Relaxed structures from a DFT study of these cases:
- Si vacancy in HfSi (Pnma)
- Hf vacancy in HfSi (Pnma)
- interstitial Si in HfSi (Pnma)
- interstitial Hf in HfSi (Pnma)
- Hf on Si's site in HfSi (Pnma)
- Si on Hf's site in HfSi (Pnma)

They can include metastable forms and reference structures, such as a clean host or a free molecule. Learned potentials proposed many of the starting structures, and made any amorphous part.

A periodic cell (Hf96Si95), relaxed in r2SCAN:
191
Lattice="0 -11.3118 10.4534 0 11.3118 10.4534 -13.738 0 -10.4534" pbc="T T T"
Hf -12.531 0.943 -8.518
Si -13.453 -2.807 -5.936
Hf -11.517 -0.933 -5.892
Hf -11.517 2.819 -5.892
Hf -9.113 0.943 -4.574
Si -7.166 -0.94 -4.499
Hf -12.531 -6.598 -3.273
Si -10.601 -4.71 -3.341
Hf -12.54 -2.821 -3.27
Si -10.6 -0.947 -3.343
Hf -12.519 0.943 -3.263
Hf -5.662 0.943 -3.269
Si -10.6 2.833 -3.343
Hf -12.54 4.707 -3.27
Hf -8.075 -0.941 -1.954
Hf -8.075 2.827 -1.954
Si -10.01 -2.828 -1.887
Si -10.013 0.943 -1.891
Si -10.01 4.713 -1.887
Hf -11.511 -8.488 -0.659
Si -13.445 -6.599 -0.728
Hf -11.511 -4.713 -0.657
Si -13.446 -2.827 -0.727
Si -6.573 -2.827 -0.726
Hf -11.51 -0.942 -0.659
Hf -4.637 -0.942 -0.653
Si -13.449 0.943 -0.737
Si -6.572 0.943 -0.724
Hf -11.51 2.827 -0.659
Hf -4.637 2.828 -0.653
Si -13.446 4.713 -0.727
Hf -11.511 6.598 -0.657
Si -13.445 8.484 -0.728
Hf -9.097 -6.597 0.659
Si -7.163 -4.711 0.729
Hf -9.098 -2.828 0.658
Si -7.163 -0.943 0.729
Si -0.29 -0.942 0.719
Hf -9.097 0.943 0.656
Hf -2.219 0.943 0.657
Si -7.163 2.829 0.729
Hf -9.098 4.713 0.658
Si -7.163 6.596 0.729
Si -10.594 -8.483 1.881
Si -10.6 -4.719 1.89
Si -3.724 -4.705 1.891
Si -10.6 -0.944 1.886
Si -3.716 -0.93 1.898
Si -10.6 2.829 1.886
Si -3.716 2.815 1.898
Si -10.6 6.604 1.89
Si -10.594 10.369 1.881
Hf -12.534 -6.609 1.962
Hf -5.66 -6.593 1.956
Hf -12.534 -2.832 1.955
Hf -5.657 -2.823 1.957
Hf -12.533 0.943 1.951
Hf -5.668 0.943 1.959
Hf -12.534 4.717 1.955
Hf -5.657 4.709 1.957
Hf -12.534 8.494 1.962
Si -10.045 -10.369 3.339
Hf -8.081 -8.493 3.27
Hf -8.08 -4.718 3.272
Si -10.012 -2.831 3.341
Si -3.12 -2.809 3.345
Hf -8.078 -0.944 3.272
Hf -1.187 -0.927 3.272
Si -10.012 0.943 3.339
Hf -8.078 2.829 3.272
Hf -1.187 2.812 3.272
Si -10.012 4.716 3.341
Si -3.12 4.694 3.345
Hf -8.08 6.604 3.272
Si -10.015 -6.61 3.352
Si -3.098 0.943 3.37
Si -10.015 8.495 3.352
Si -13.453 -6.619 4.517
Si -6.576 -6.601 4.499
Si -13.444 -2.827 4.5
Si -6.576 -2.828 4.499
Si -13.443 0.943 4.494
Si -6.581 0.943 4.502
Si -13.444 4.713 4.5
Si -6.576 4.714 4.499
Si -6.576 8.486 4.499
Hf -4.64 -8.484 4.569
Hf -11.516 -4.722 4.57
Hf -4.64 -4.707 4.567
Hf -11.51 -0.944 4.569
Hf -4.649 -0.936 4.567
Hf -11.51 2.83 4.569
Hf -4.649 2.821 4.567
Hf -11.516 6.607 4.57
Hf -4.64 6.593 4.567
Hf -9.098 -6.601 5.884
Hf -2.229 -6.594 5.884
Hf -9.099 -2.829 5.885
Hf -2.215 -2.811 5.893
Si -0.254 -0.861 5.873
Hf -9.099 0.943 5.883
Hf -2.249 0.943 5.894
Si -0.254 2.746 5.873
Hf -9.099 4.714 5.885
Hf -2.215 4.697 5.893
Hf -9.098 8.486 5.884
Si -7.166 -8.486 5.954
Si -7.163 -4.714 5.951
Si -0.293 -4.711 5.952
Si -7.165 -0.942 5.954
Si -7.165 2.828 5.954
Si -7.163 6.599 5.951
Si -0.293 6.596 5.952
Si -3.73 -8.482 7.114
Si -10.601 -4.716 7.113
Si -3.727 -4.707 7.111
Si -10.599 -0.943 7.112
Si -3.732 -0.94 7.112
Si -10.599 2.828 7.112
Si -3.732 2.825 7.112
Si -3.727 6.592 7.111
Si -3.73 10.368 7.114
Hf -5.663 -6.597 7.181
Hf -12.531 -2.829 7.181
Hf -5.665 -2.827 7.183
Hf -12.532 0.943 7.177
Hf -5.667 0.943 7.189
Hf -5.665 4.713 7.183
Hf -5.663 8.482 7.181
Hf -1.206 -8.482 8.492
Hf -8.074 -4.715 8.498
Hf -1.206 -4.708 8.496
Hf -8.076 -0.943 8.499
Hf -1.203 -0.948 8.484
Hf -8.076 2.829 8.499
Hf -1.203 2.833 8.484
Hf -8.074 6.6 8.498
Hf -1.206 6.594 8.496
Si -3.138 -10.369 8.566
Si -3.14 -6.596 8.567
Si -10.011 -2.829 8.568
Si -3.14 -2.825 8.568
Si -10.009 0.943 8.567
Si -3.137 0.943 8.562
Si -10.011 4.715 8.568
Si -3.14 4.711 8.568
Si -3.14 8.481 8.567
Si -6.573 -6.6 9.727
Si -6.574 -2.829 9.728
Si -13.446 0.943 9.721
Si -6.575 0.943 9.729
Si -6.574 4.715 9.728
Hf -4.639 -4.713 9.798
Hf -11.511 -0.939 9.794
Hf -4.643 -0.942 9.797
Hf -4.643 2.827 9.797
Hf -4.639 6.599 9.798
Hf -2.228 -6.604 11.114
Hf -9.097 -2.83 11.113
Hf -2.229 -2.83 11.113
Hf -9.092 0.943 11.112
Hf -2.233 0.943 11.112
Hf -2.229 4.716 11.113
Hf -2.228 8.49 11.114
Si -0.29 -8.485 11.173
Si -0.294 -4.716 11.181
Si -7.162 -0.944 11.181
Si -0.298 -0.942 11.176
Si -7.162 2.829 11.181
Si -0.298 2.827 11.176
Si -0.294 6.602 11.181
Si -3.724 -4.722 12.344
Si -3.729 -0.944 12.341
Si -3.729 2.83 12.341
Hf -5.66 -2.834 12.41
Hf -5.661 0.943 12.41
Hf -1.204 -4.72 13.73
Hf -8.081 -0.934 13.724
Hf -1.206 -0.946 13.722
Hf -1.206 2.831 13.722
Hf -1.204 6.605 13.73
Si -3.138 -2.832 13.794
Si -3.139 0.943 13.793
Si -3.138 4.718 13.794
Hf -4.64 -0.943 15.023
Si -6.578 0.943 14.953
Hf -2.229 -2.833 16.337
Hf -2.231 0.943 16.337
Si -0.295 -0.943 16.403
Si -0.295 2.829 16.403
Hf -1.206 -0.945 18.945

A periodic cell (Hf97Si95), relaxed in r2SCAN:
192
Lattice="0 -11.3118 10.4534 0 11.3118 10.4534 -13.738 0 -10.4534" pbc="T T T"
Hf -13.212 0.943 -6.079
Si -13.461 -2.878 -5.935
Hf -11.413 -1.163 -5.828
Hf -11.413 3.048 -5.828
Hf -9.145 0.943 -4.561
Si -7.184 -0.938 -4.495
Hf -12.526 -6.61 -3.274
Si -10.588 -4.729 -3.337
Si -10.599 -0.963 -3.294
Hf -5.671 0.943 -3.268
Si -10.599 2.849 -3.294
Hf -12.534 -2.871 -3.244
Hf -12.546 0.943 -3.223
Hf -12.534 4.757 -3.244
Si -10.002 -2.839 -1.872
Hf -8.074 -0.945 -1.947
Si -10.005 0.943 -1.871
Hf -8.074 2.83 -1.947
Si -10.002 4.724 -1.872
Hf -11.513 -8.483 -0.665
Si -13.447 -6.595 -0.734
Hf -11.51 -4.717 -0.655
Si -13.447 -2.833 -0.713
Si -6.57 -2.826 -0.727
Hf -4.639 -0.942 -0.658
Si -13.457 0.943 -0.708
Si -6.571 0.943 -0.723
Hf -4.639 2.828 -0.658
Si -13.447 4.719 -0.713
Hf -11.51 6.602 -0.655
Si -13.447 8.48 -0.734
Hf -11.51 -0.947 -0.641
Hf -11.51 2.833 -0.641
Hf -9.089 -6.58 0.643
Hf -2.223 0.943 0.641
Si -7.155 -4.707 0.724
Hf -9.089 -2.822 0.661
Si -0.303 -0.958 0.696
Si -7.156 -0.941 0.729
Hf -9.09 0.943 0.665
Si -7.156 2.826 0.729
Hf -9.089 4.707 0.661
Si -7.155 6.592 0.724
Hf -12.468 -10.369 1.727
Si -10.576 -8.444 1.893
Si -10.592 -4.693 1.88
Si -3.735 -4.719 1.887
Si -10.593 -0.939 1.894
Si -3.724 -0.93 1.89
Si -10.593 2.824 1.894
Si -3.724 2.816 1.89
Si -10.592 6.578 1.88
Si -10.576 10.329 1.893
Hf -12.527 -6.578 1.957
Hf -5.67 -6.6 1.955
Hf -12.531 -2.821 1.962
Hf -5.656 -2.823 1.957
Hf -12.529 0.943 1.96
Hf -5.661 0.943 1.961
Hf -12.531 4.706 1.962
Hf -5.656 4.708 1.957
Hf -12.527 8.464 1.957
Hf -8.109 -8.503 3.279
Si -9.967 -6.535 3.313
Hf -8.056 -4.689 3.266
Si -9.998 -2.813 3.341
Si -3.147 -2.843 3.34
Hf -1.227 -1.016 3.261
Hf -8.064 -0.937 3.274
Si -10 0.943 3.345
Hf -8.064 2.823 3.274
Hf -1.227 2.901 3.261
Si -9.998 4.699 3.341
Si -3.147 4.728 3.34
Hf -8.056 6.574 3.266
Si -9.967 8.421 3.313
Si -10.151 -10.369 3.374
Si -3.083 0.943 3.362
Si -6.589 -6.605 4.495
Si -13.461 -6.549 4.518
Si -13.446 -2.806 4.497
Si -6.56 -2.819 4.505
Si -13.444 0.943 4.49
Si -6.561 0.943 4.506
Si -13.446 4.691 4.497
Si -6.56 4.705 4.505
Si -6.589 8.49 4.495
Hf -4.658 -8.489 4.57
Hf -11.505 -4.683 4.57
Hf -4.649 -4.724 4.568
Hf -11.504 -0.937 4.571
Hf -4.626 -0.935 4.567
Hf -11.504 2.822 4.571
Hf -4.626 2.82 4.567
Hf -11.505 6.568 4.57
Hf -4.649 6.609 4.568
Hf -9.096 -6.578 5.885
Hf -2.239 -6.609 5.88
Si -7.157 -4.708 5.949
Hf -2.232 -2.852 5.891
Hf -9.088 -2.819 5.884
Hf -9.086 0.943 5.886
Hf -2.203 0.943 5.907
Hf -9.088 4.704 5.884
Hf -2.232 4.738 5.891
Si -7.157 6.593 5.949
Hf -9.096 8.464 5.885
Si -7.184 -8.489 5.958
Si -0.297 -4.74 5.952
Si -0.261 -0.968 5.953
Si -7.15 -0.939 5.957
Si -7.15 2.824 5.957
Si -0.261 2.854 5.953
Si -0.297 6.625 5.952
Si -3.741 -8.487 7.109
Si -10.588 -4.698 7.117
Si -3.738 -4.72 7.112
Si -10.589 -0.938 7.111
Si -3.719 -0.946 7.115
Si -10.589 2.824 7.111
Si -3.719 2.832 7.115
Si -3.738 6.606 7.112
Si -3.741 10.372 7.109
Hf -5.67 -6.603 7.18
Hf -12.526 -2.816 7.18
Hf -5.659 -2.827 7.185
Hf -12.52 0.943 7.16
Hf -5.65 0.943 7.19
Hf -5.659 4.712 7.185
Hf -5.67 8.488 7.18
Hf -1.217 -8.474 8.478
Hf -8.066 -4.709 8.497
Hf -1.212 -4.716 8.499
Hf -1.209 -0.959 8.517
Hf -8.071 -0.941 8.498
Hf -8.071 2.826 8.498
Hf -1.209 2.844 8.517
Hf -8.066 6.595 8.497
Hf -1.212 6.602 8.499
Si -3.144 -10.369 8.558
Si -3.149 -6.597 8.562
Si -10.005 -2.826 8.564
Si -3.145 -2.831 8.568
Si -10.005 0.943 8.571
Si -3.131 0.943 8.571
Si -10.005 4.711 8.564
Si -3.145 4.716 8.568
Si -3.149 8.483 8.562
Si -6.57 -6.6 9.727
Si -6.571 -2.826 9.728
Si -13.47 0.943 9.658
Si -6.58 0.943 9.734
Si -6.571 4.712 9.728
Hf -4.643 -4.714 9.796
Hf -11.513 -0.944 9.788
Hf -4.646 -0.939 9.798
Hf -4.646 2.824 9.798
Hf -4.643 6.599 9.796
Si -0.303 -8.468 11.149
Hf -2.239 -6.588 11.107
Hf -9.089 -2.847 11.096
Hf -2.236 -2.822 11.114
Hf -9.108 0.943 11.131
Hf -2.237 0.943 11.121
Hf -2.236 4.707 11.114
Hf -2.239 8.474 11.107
Si -0.299 -4.706 11.183
Si -7.174 -0.943 11.185
Si -0.3 -0.94 11.193
Si -7.174 2.828 11.185
Si -0.3 2.825 11.193
Si -0.299 6.591 11.183
Si -3.735 -4.708 12.34
Si -3.742 -0.939 12.342
Si -3.742 2.825 12.342
Hf -5.67 -2.827 12.409
Hf -5.68 0.943 12.417
Hf -1.213 -4.689 13.725
Hf -8.109 -0.924 13.732
Hf -1.218 -0.936 13.724
Hf -1.218 2.821 13.724
Hf -1.213 6.575 13.725
Si -3.152 -2.819 13.793
Si -3.155 0.943 13.796
Si -3.152 4.704 13.793
Hf -4.658 -0.937 15.023
Si -6.603 0.943 14.96
Hf -2.239 -2.818 16.333
Hf -2.237 0.943 16.333
Si -0.298 -0.937 16.401
Si -0.298 2.822 16.401
Hf -1.217 -0.953 18.931

A periodic cell (Hf95Si97), relaxed in r2SCAN:
192
Lattice="0 -11.3118 10.4534 0 11.3118 10.4534 -13.738 0 -10.4534" pbc="T T T"
Si -12.917 0.943 -8.037
Si -13.443 -2.826 -5.964
Hf -11.547 -0.913 -5.912
Hf -11.547 2.798 -5.912
Si -13.524 0.943 -5.79
Hf -9.1 0.943 -4.585
Si -7.164 -0.94 -4.505
Si -10.611 -0.937 -3.356
Si -10.611 2.822 -3.356
Hf -12.531 -6.599 -3.269
Si -10.596 -4.713 -3.346
Hf -12.531 -2.833 -3.271
Hf -5.661 0.943 -3.271
Hf -12.531 4.718 -3.271
Hf -12.553 0.943 -3.237
Hf -8.078 -0.94 -1.962
Hf -8.078 2.825 -1.962
Si -10.011 -2.825 -1.892
Si -10.01 0.943 -1.89
Si -10.011 4.71 -1.892
Hf -11.504 -8.464 -0.674
Si -13.46 -6.602 -0.724
Hf -11.511 -4.718 -0.659
Si -13.443 -2.827 -0.726
Si -6.574 -2.824 -0.728
Hf -11.51 -0.942 -0.659
Hf -4.635 -0.94 -0.656
Si -13.451 0.943 -0.709
Si -6.574 0.943 -0.73
Hf -11.51 2.828 -0.659
Hf -4.635 2.825 -0.656
Si -13.443 4.712 -0.726
Hf -11.511 6.604 -0.659
Si -13.46 8.487 -0.724
Hf -9.092 -6.598 0.663
Si -7.165 -4.712 0.725
Hf -9.095 -2.822 0.654
Si -7.162 -0.941 0.724
Hf -9.098 0.943 0.655
Hf -2.234 0.943 0.652
Si -7.162 2.826 0.724
Hf -9.095 4.707 0.654
Si -7.165 6.597 0.725
Si -0.194 -0.894 0.777
Si -10.686 -8.542 1.883
Hf -12.522 -6.554 1.944
Si -10.581 -4.706 1.884
Si -3.724 -4.705 1.882
Si -10.598 -0.941 1.885
Si -3.722 -0.941 1.887
Si -10.598 2.826 1.885
Si -3.722 2.826 1.887
Si -10.581 6.591 1.884
Hf -12.522 8.44 1.944
Si -10.686 10.427 1.883
Hf -5.66 -6.595 1.955
Hf -12.528 -2.831 1.954
Hf -5.662 -2.825 1.955
Hf -12.531 0.943 1.959
Hf -5.661 0.943 1.954
Hf -12.528 4.717 1.954
Hf -5.662 4.71 1.955
Si -10 -10.369 3.328
Hf -8.066 -8.487 3.267
Si -10.016 -6.621 3.313
Hf -8.073 -4.714 3.27
Si -10.007 -2.828 3.339
Si -3.133 -2.823 3.335
Hf -8.072 -0.942 3.269
Hf -1.196 -0.922 3.286
Si -10.007 0.943 3.34
Si -3.15 0.943 3.344
Hf -8.072 2.828 3.269
Hf -1.196 2.808 3.286
Si -10.007 4.713 3.339
Si -3.133 4.709 3.335
Hf -8.073 6.599 3.27
Si -10.016 8.507 3.313
Si -13.443 -6.601 4.489
Si -6.574 -6.602 4.495
Si -13.44 -2.829 4.501
Si -6.574 -2.83 4.499
Si -13.443 0.943 4.5
Si -6.572 0.943 4.5
Si -13.44 4.715 4.501
Si -6.574 4.715 4.499
Si -6.574 8.487 4.495
Hf -4.635 -8.48 4.571
Hf -11.506 -4.722 4.564
Hf -4.64 -4.712 4.567
Hf -11.508 -0.943 4.57
Hf -4.639 -0.946 4.573
Hf -11.508 2.828 4.57
Hf -4.639 2.832 4.573
Hf -11.506 6.608 4.564
Hf -4.64 6.597 4.567
Si -7.164 -8.487 5.948
Hf -9.104 -6.607 5.87
Hf -2.227 -6.601 5.885
Hf -9.095 -2.831 5.881
Hf -2.237 -2.837 5.884
Hf -9.094 0.943 5.883
Hf -2.251 0.943 5.91
Hf -9.095 4.716 5.881
Hf -2.237 4.723 5.884
Hf -9.104 8.492 5.87
Si -7.167 -4.719 5.951
Si -0.292 -4.714 5.951
Si -0.317 -0.969 5.995
Si -7.162 -0.945 5.952
Si -7.162 2.83 5.952
Si -0.317 2.854 5.995
Si -7.167 6.604 5.951
Si -0.292 6.599 5.951
Si -3.726 -8.484 7.115
Si -10.596 -4.714 7.108
Si -3.733 -4.718 7.114
Si -10.595 -0.94 7.112
Si -3.738 -0.949 7.122
Si -10.595 2.826 7.112
Si -3.738 2.835 7.122
Si -3.733 6.603 7.114
Si -3.726 10.369 7.115
Hf -5.664 -6.602 7.181
Hf -12.531 -2.828 7.184
Hf -5.667 -2.834 7.183
Hf -12.537 0.943 7.181
Hf -5.666 0.943 7.185
Hf -5.667 4.719 7.183
Hf -5.664 8.487 7.181
Hf -1.209 -8.49 8.5
Hf -8.075 -4.718 8.495
Hf -1.208 -4.707 8.494
Hf -8.073 -0.944 8.497
Hf -1.22 -0.943 8.519
Hf -8.073 2.829 8.497
Hf -1.22 2.829 8.519
Hf -8.075 6.603 8.495
Hf -1.208 6.593 8.494
Si -3.137 -10.369 8.566
Si -3.136 -6.599 8.568
Si -10.005 -2.831 8.565
Si -3.147 -2.832 8.568
Si -10.006 0.943 8.58
Si -3.15 0.943 8.577
Si -10.005 4.716 8.565
Si -3.147 4.718 8.568
Si -3.136 8.484 8.568
Si -6.574 -6.603 9.725
Si -6.576 -2.831 9.727
Si -13.429 0.943 9.732
Si -6.574 0.943 9.732
Si -6.576 4.716 9.727
Hf -4.642 -4.718 9.796
Hf -11.504 -0.963 9.779
Hf -4.643 -0.945 9.8
Hf -4.643 2.83 9.8
Hf -4.642 6.603 9.796
Hf -2.209 -6.617 11.111
Hf -9.092 -2.829 11.116
Hf -2.231 -2.83 11.111
Hf -9.071 0.943 11.11
Hf -2.23 0.943 11.119
Hf -2.231 4.715 11.111
Hf -2.209 8.502 11.111
Si -0.194 -8.532 11.231
Si -0.302 -4.71 11.174
Si -7.163 -0.946 11.183
Si -0.295 -0.945 11.189
Si -7.163 2.832 11.183
Si -0.295 2.83 11.189
Si -0.302 6.595 11.174
Si -3.724 -4.722 12.335
Si -3.728 -0.944 12.345
Si -3.728 2.83 12.345
Hf -5.66 -2.831 12.408
Hf -5.662 0.943 12.408
Hf -1.205 -4.714 13.724
Hf -8.066 -0.939 13.721
Hf -1.206 -0.945 13.728
Hf -1.206 2.831 13.728
Hf -1.205 6.599 13.724
Si -3.139 -2.833 13.792
Si -3.14 0.943 13.797
Si -3.139 4.718 13.792
Hf -4.635 -0.947 15.025
Si -6.561 0.943 14.951
Hf -2.227 -2.826 16.339
Hf -2.229 0.943 16.337
Si -0.294 -0.943 16.41
Si -0.294 2.828 16.41
Hf -1.209 -0.937 18.953
